Relaxed surfaces of LaCu5Sn (P63/mmc)

Miller indices refer to the conventional cell with roughly a = 5.1 Å, c = 20.5 Å. A slab's termination, or an adsorbate's site, needn't be the most stable one. Unless it was free, the lattice is the bulk crystal's, which may come from another functional.

A (10-10) slab with H added as an adsorbate (80 Cu, 1 H, 16 La and 16 Sn atoms), relaxed in RPBE with the first 56 atoms held:
113
Lattice="10.3041 0 0 0 20.8743 0 0 0 23.0763" pbc="T T F"
Cu 0 5.219 6.568
Cu 5.152 5.219 6.568
Sn 0 12.247 6.624
Sn 5.152 12.247 6.624
La 0 15.656 6.634
La 5.152 15.656 6.634
Sn 0 19.064 6.624
Sn 5.152 19.064 6.624
Cu 0 0.926 6.736
Cu 5.152 0.926 6.736
Cu 0 9.511 6.736
Cu 5.152 9.511 6.736
Cu 2.576 13.385 6.728
Cu 7.728 13.385 6.728
Cu 2.576 17.926 6.728
Cu 7.728 17.926 6.728
Cu 1.261 3.062 7.288
Cu 3.891 3.062 7.288
Cu 6.413 3.062 7.288
Cu 9.043 3.062 7.288
Cu 1.261 7.375 7.288
Cu 3.891 7.375 7.288
Cu 6.413 7.375 7.288
Cu 9.043 7.375 7.288
Cu 2.576 5.219 7.589
Cu 7.728 5.219 7.589
La 2.576 0.06 7.986
La 7.728 0.06 7.986
La 2.576 10.377 7.986
La 7.728 10.377 7.986
Cu 2.576 15.656 8.098
Cu 7.728 15.656 8.098
Cu 1.278 13.545 8.885
Cu 3.874 13.545 8.885
Cu 6.43 13.545 8.885
Cu 9.026 13.545 8.885
Cu 1.278 17.766 8.885
Cu 3.874 17.766 8.885
Cu 6.43 17.766 8.885
Cu 9.026 17.766 8.885
La 0 5.219 9.448
La 5.152 5.219 9.448
Cu 2.576 3.149 9.454
Cu 7.728 3.149 9.454
Cu 2.576 7.288 9.454
Cu 7.728 7.288 9.454
Cu 0 11.396 9.499
Cu 5.152 11.396 9.499
Cu 0 15.656 9.52
Cu 5.152 15.656 9.52
Cu 0 19.915 9.499
Cu 5.152 19.915 9.499
Sn 0 1.728 9.651
Sn 5.152 1.728 9.651
Sn 0 8.709 9.651
Sn 5.152 8.709 9.651
Sn 2.577 12.167 10.922
Sn 7.727 12.168 10.927
Sn 2.565 19.14 10.947
Sn 7.736 19.152 10.922
Cu 2.553 0.954 11.073
Cu 7.711 0.966 11.068
Cu 2.576 5.217 11.056
Cu 7.728 5.22 11.058
Cu 2.577 9.476 11.079
Cu 7.73 9.477 11.078
Cu 5.148 13.587 11.126
Cu 10.303 13.583 11.122
La 2.566 15.67 11.136
La 7.729 15.66 11.134
Cu 0.006 17.727 11.128
Cu 5.176 17.727 11.105
Cu 1.295 3.1 11.703
Cu 3.848 3.1 11.698
Cu 6.449 3.115 11.693
Cu 9.005 3.106 11.695
Cu 1.297 7.33 11.694
Cu 3.854 7.329 11.694
Cu 6.451 7.333 11.694
Cu 9.009 7.33 11.694
Cu 0.001 5.216 12.473
Cu 5.154 5.223 12.47
La 0.001 10.493 12.598
La 5.154 10.492 12.595
La 5.147 20.832 12.592
La 10.262 20.807 12.629
Cu 5.143 15.645 12.991
Cu 0.011 15.656 12.98
Cu 3.835 17.813 13.228
Cu 1.314 13.496 13.288
Cu 3.833 13.489 13.297
Cu 6.462 13.491 13.298
Cu 8.983 13.503 13.281
Cu 6.437 17.806 13.305
Cu 8.934 17.792 13.267
Cu 1.242 17.848 13.365
Cu 2.578 11.358 13.844
Cu 7.729 11.362 13.847
Cu 2.502 19.975 13.832
Cu 0.001 2.936 13.853
Cu 5.157 2.959 13.85
La 2.581 5.204 13.942
La 7.73 5.222 13.945
Cu 0.002 7.489 13.851
Cu 5.153 7.49 13.852
Cu 7.683 19.939 13.877
Sn 2.596 1.807 13.968
Sn 7.717 1.817 13.967
Sn 2.577 8.621 13.96
Sn 7.73 8.626 13.96
Cu 7.71 15.646 14.018
Cu 2.566 15.671 13.997
H 1.032 19.233 14.319

A (10-10) slab with O added as an adsorbate (80 Cu, 16 La, 1 O and 16 Sn atoms), relaxed in RPBE with the first 56 atoms held:
113
Lattice="10.3041 0 0 0 20.8743 0 0 0 23.0763" pbc="T T F"
Cu 0 5.219 6.568
Cu 5.152 5.219 6.568
Sn 0 12.247 6.624
Sn 5.152 12.247 6.624
La 0 15.656 6.634
La 5.152 15.656 6.634
Sn 0 19.064 6.624
Sn 5.152 19.064 6.624
Cu 0 0.926 6.736
Cu 5.152 0.926 6.736
Cu 0 9.511 6.736
Cu 5.152 9.511 6.736
Cu 2.576 13.385 6.728
Cu 7.728 13.385 6.728
Cu 2.576 17.926 6.728
Cu 7.728 17.926 6.728
Cu 1.261 3.062 7.288
Cu 3.891 3.062 7.288
Cu 6.413 3.062 7.288
Cu 9.043 3.062 7.288
Cu 1.261 7.375 7.288
Cu 3.891 7.375 7.288
Cu 6.413 7.375 7.288
Cu 9.043 7.375 7.288
Cu 2.576 5.219 7.589
Cu 7.728 5.219 7.589
La 2.576 0.06 7.986
La 7.728 0.06 7.986
La 2.576 10.377 7.986
La 7.728 10.377 7.986
Cu 2.576 15.656 8.098
Cu 7.728 15.656 8.098
Cu 1.278 13.545 8.885
Cu 3.874 13.545 8.885
Cu 6.43 13.545 8.885
Cu 9.026 13.545 8.885
Cu 1.278 17.766 8.885
Cu 3.874 17.766 8.885
Cu 6.43 17.766 8.885
Cu 9.026 17.766 8.885
La 0 5.219 9.448
La 5.152 5.219 9.448
Cu 2.576 3.149 9.454
Cu 7.728 3.149 9.454
Cu 2.576 7.288 9.454
Cu 7.728 7.288 9.454
Cu 0 11.396 9.499
Cu 5.152 11.396 9.499
Cu 0 15.656 9.52
Cu 5.152 15.656 9.52
Cu 0 19.915 9.499
Cu 5.152 19.915 9.499
Sn 0 1.728 9.651
Sn 5.152 1.728 9.651
Sn 0 8.709 9.651
Sn 5.152 8.709 9.651
Sn 2.573 12.173 10.922
Sn 7.731 12.172 10.921
Sn 2.582 19.138 10.919
Sn 7.722 19.139 10.919
Cu 2.585 0.951 11.07
Cu 7.718 0.952 11.071
Cu 2.593 9.49 11.064
Cu 7.709 9.489 11.064
Cu 0 13.592 11.124
Cu 5.152 13.592 11.125
La 2.575 15.655 11.127
La 7.729 15.655 11.127
Cu 0 17.714 11.125
Cu 5.152 17.719 11.128
Cu 2.558 5.222 11.169
Cu 7.746 5.222 11.168
Cu 1.301 3.078 11.708
Cu 3.855 3.108 11.71
Cu 6.449 3.109 11.711
Cu 9.003 3.077 11.709
Cu 3.851 7.335 11.712
Cu 6.452 7.334 11.713
Cu 1.293 7.372 11.709
Cu 9.011 7.373 11.709
Cu -0.001 5.213 12.215
Cu 5.152 5.223 12.515
La 0 10.499 12.589
La 5.151 10.547 12.593
La 0.001 20.735 12.572
La 5.151 20.764 12.595
Cu 0 15.654 12.983
Cu 5.152 15.656 12.975
Cu 1.316 13.504 13.293
Cu 3.838 13.507 13.299
Cu 6.466 13.507 13.299
Cu 8.988 13.505 13.293
Cu 1.319 17.8 13.298
Cu 3.838 17.804 13.304
Cu 6.465 17.804 13.304
Cu 8.985 17.8 13.298
Cu 0 2.653 13.826
Cu 5.151 2.874 13.847
Cu 5.151 7.564 13.847
Sn 2.597 1.787 13.942
Sn 7.707 1.786 13.943
Cu -0.001 7.633 13.924
Sn 2.59 8.656 13.932
Sn 7.712 8.657 13.933
Cu 2.574 11.391 13.884
Cu 7.729 11.391 13.882
Cu 2.582 19.916 13.91
Cu 7.722 19.916 13.906
Cu 2.577 15.652 14.018
Cu 7.726 15.652 14.018
La 2.137 5.251 14.212
La 8.161 5.251 14.21
O 10.3 5.577 14.777

A (10-10) slab with O added as an adsorbate (80 Cu, 16 La, 1 O and 16 Sn atoms), relaxed in RPBE with the first 56 atoms held:
113
Lattice="10.3041 0 0 0 20.8743 0 0 0 23.0763" pbc="T T F"
Cu 0 5.219 6.568
Cu 5.152 5.219 6.568
Sn 0 12.247 6.624
Sn 5.152 12.247 6.624
La 0 15.656 6.634
La 5.152 15.656 6.634
Sn 0 19.064 6.624
Sn 5.152 19.064 6.624
Cu 0 0.926 6.736
Cu 5.152 0.926 6.736
Cu 0 9.511 6.736
Cu 5.152 9.511 6.736
Cu 2.576 13.385 6.728
Cu 7.728 13.385 6.728
Cu 2.576 17.926 6.728
Cu 7.728 17.926 6.728
Cu 1.261 3.062 7.288
Cu 3.891 3.062 7.288
Cu 6.413 3.062 7.288
Cu 9.043 3.062 7.288
Cu 1.261 7.375 7.288
Cu 3.891 7.375 7.288
Cu 6.413 7.375 7.288
Cu 9.043 7.375 7.288
Cu 2.576 5.219 7.589
Cu 7.728 5.219 7.589
La 2.576 0.06 7.986
La 7.728 0.06 7.986
La 2.576 10.377 7.986
La 7.728 10.377 7.986
Cu 2.576 15.656 8.098
Cu 7.728 15.656 8.098
Cu 1.278 13.545 8.885
Cu 3.874 13.545 8.885
Cu 6.43 13.545 8.885
Cu 9.026 13.545 8.885
Cu 1.278 17.766 8.885
Cu 3.874 17.766 8.885
Cu 6.43 17.766 8.885
Cu 9.026 17.766 8.885
La 0 5.219 9.448
La 5.152 5.219 9.448
Cu 2.576 3.149 9.454
Cu 7.728 3.149 9.454
Cu 2.576 7.288 9.454
Cu 7.728 7.288 9.454
Cu 0 11.396 9.499
Cu 5.152 11.396 9.499
Cu 0 15.656 9.52
Cu 5.152 15.656 9.52
Cu 0 19.915 9.499
Cu 5.152 19.915 9.499
Sn 0 1.728 9.651
Sn 5.152 1.728 9.651
Sn 0 8.709 9.651
Sn 5.152 8.709 9.651
Sn 2.577 12.172 10.92
Sn 7.727 12.172 10.92
Sn 2.577 19.139 10.92
Sn 7.727 19.139 10.92
Cu 2.591 0.95 11.067
Cu 7.713 0.949 11.067
Cu 2.591 9.488 11.067
Cu 7.713 9.488 11.067
Cu 0 13.594 11.124
Cu 5.152 13.592 11.126
La 2.575 15.656 11.127
La 7.729 15.656 11.127
Cu 0 17.717 11.124
Cu 5.152 17.72 11.126
Cu 2.558 5.219 11.165
Cu 7.746 5.219 11.165
Cu 1.298 3.073 11.707
Cu 3.853 3.106 11.711
Cu 6.451 3.106 11.711
Cu 9.006 3.072 11.707
Cu 3.853 7.331 11.711
Cu 6.451 7.331 11.711
Cu 1.298 7.365 11.707
Cu 9.006 7.365 11.707
Cu 0 5.219 12.226
Cu 5.152 5.219 12.511
La 0.001 10.532 12.582
La 5.151 10.546 12.595
La 0.001 20.78 12.582
La 5.151 20.765 12.595
Cu 0 15.656 12.981
Cu 5.152 15.656 12.973
Cu 1.317 13.507 13.296
Cu 3.838 13.507 13.301
Cu 6.466 13.507 13.301
Cu 8.987 13.507 13.295
Cu 1.317 17.805 13.296
Cu 3.838 17.805 13.301
Cu 6.466 17.804 13.301
Cu 8.987 17.805 13.295
Cu 5.152 2.873 13.845
Cu 5.152 7.564 13.845
Sn 2.594 1.785 13.938
Sn 7.71 1.785 13.938
Cu 0 2.727 13.868
Cu 0 7.71 13.868
Sn 2.594 8.653 13.938
Sn 7.71 8.653 13.938
Cu 2.578 11.393 13.895
Cu 7.726 11.392 13.891
Cu 2.578 19.919 13.895
Cu 7.726 19.92 13.891
Cu 2.577 15.656 14.018
Cu 7.727 15.656 14.018
La 2.163 5.219 14.204
La 8.141 5.219 14.204
O 0 5.219 14.751

A (10-10) slab (80 Cu, 16 La and 16 Sn atoms), relaxed in RPBE with the first 56 atoms held:
112
Lattice="10.3041 0 0 0 20.8743 0 0 0 23.0763" pbc="T T F"
Cu 0 5.219 6.568
Cu 5.152 5.219 6.568
Sn 0 12.247 6.624
Sn 5.152 12.247 6.624
La 0 15.656 6.634
La 5.152 15.656 6.634
Sn 0 19.064 6.624
Sn 5.152 19.064 6.624
Cu 0 0.926 6.736
Cu 5.152 0.926 6.736
Cu 0 9.511 6.736
Cu 5.152 9.511 6.736
Cu 2.576 13.385 6.728
Cu 7.728 13.385 6.728
Cu 2.576 17.926 6.728
Cu 7.728 17.926 6.728
Cu 1.261 3.062 7.288
Cu 3.891 3.062 7.288
Cu 6.413 3.062 7.288
Cu 9.043 3.062 7.288
Cu 1.261 7.375 7.288
Cu 3.891 7.375 7.288
Cu 6.413 7.375 7.288
Cu 9.043 7.375 7.288
Cu 2.576 5.219 7.589
Cu 7.728 5.219 7.589
La 2.576 0.06 7.986
La 7.728 0.06 7.986
La 2.576 10.377 7.986
La 7.728 10.377 7.986
Cu 2.576 15.656 8.098
Cu 7.728 15.656 8.098
Cu 1.278 13.545 8.885
Cu 3.874 13.545 8.885
Cu 6.43 13.545 8.885
Cu 9.026 13.545 8.885
Cu 1.278 17.766 8.885
Cu 3.874 17.766 8.885
Cu 6.43 17.766 8.885
Cu 9.026 17.766 8.885
La 0 5.219 9.448
La 5.152 5.219 9.448
Cu 2.576 3.149 9.454
Cu 7.728 3.149 9.454
Cu 2.576 7.288 9.454
Cu 7.728 7.288 9.454
Cu 0 11.396 9.499
Cu 5.152 11.396 9.499
Cu 0 15.656 9.52
Cu 5.152 15.656 9.52
Cu 0 19.915 9.499
Cu 5.152 19.915 9.499
Sn 0 1.728 9.651
Sn 5.152 1.728 9.651
Sn 0 8.709 9.651
Sn 5.152 8.709 9.651
Sn 2.576 12.167 10.922
Sn 7.729 12.167 10.922
Sn 2.578 19.145 10.922
Sn 7.727 19.145 10.922
Cu 2.575 0.958 11.08
Cu 7.731 0.958 11.08
Cu 2.578 5.217 11.053
Cu 7.725 5.217 11.054
Cu 2.574 9.479 11.081
Cu 7.732 9.479 11.081
Cu 0 13.587 11.127
Cu 5.152 13.586 11.126
La 2.576 15.656 11.131
La 7.729 15.656 11.131
Cu 0 17.724 11.126
Cu 5.152 17.725 11.127
Cu 1.298 3.106 11.693
Cu 3.853 3.105 11.699
Cu 6.451 3.104 11.698
Cu 9.007 3.107 11.694
Cu 1.298 7.327 11.695
Cu 3.852 7.331 11.696
Cu 6.453 7.332 11.695
Cu 9.007 7.326 11.696
Cu 0.002 5.216 12.484
Cu 5.154 5.218 12.463
La 0.001 10.506 12.596
La 5.152 10.506 12.597
La 0.001 20.802 12.595
La 5.152 20.806 12.597
Cu 0 15.656 12.986
Cu 5.152 15.655 12.984
Cu 1.315 13.499 13.296
Cu 3.837 13.5 13.295
Cu 6.468 13.5 13.295
Cu 8.99 13.499 13.296
Cu 1.315 17.812 13.297
Cu 3.837 17.811 13.297
Cu 6.468 17.811 13.296
Cu 8.989 17.811 13.297
Cu 0.001 2.935 13.846
Cu 0.001 7.498 13.848
Cu 5.153 7.499 13.842
Cu 5.153 2.933 13.85
La 2.572 5.216 13.943
La 7.735 5.216 13.943
Cu 2.577 11.368 13.861
Cu 7.729 11.367 13.86
Cu 2.577 19.942 13.865
Cu 7.728 19.942 13.863
Sn 2.579 1.804 13.959
Sn 7.727 1.804 13.959
Sn 2.579 8.631 13.959
Sn 7.727 8.631 13.959
Cu 2.575 15.655 14.017
Cu 7.73 15.655 14.017
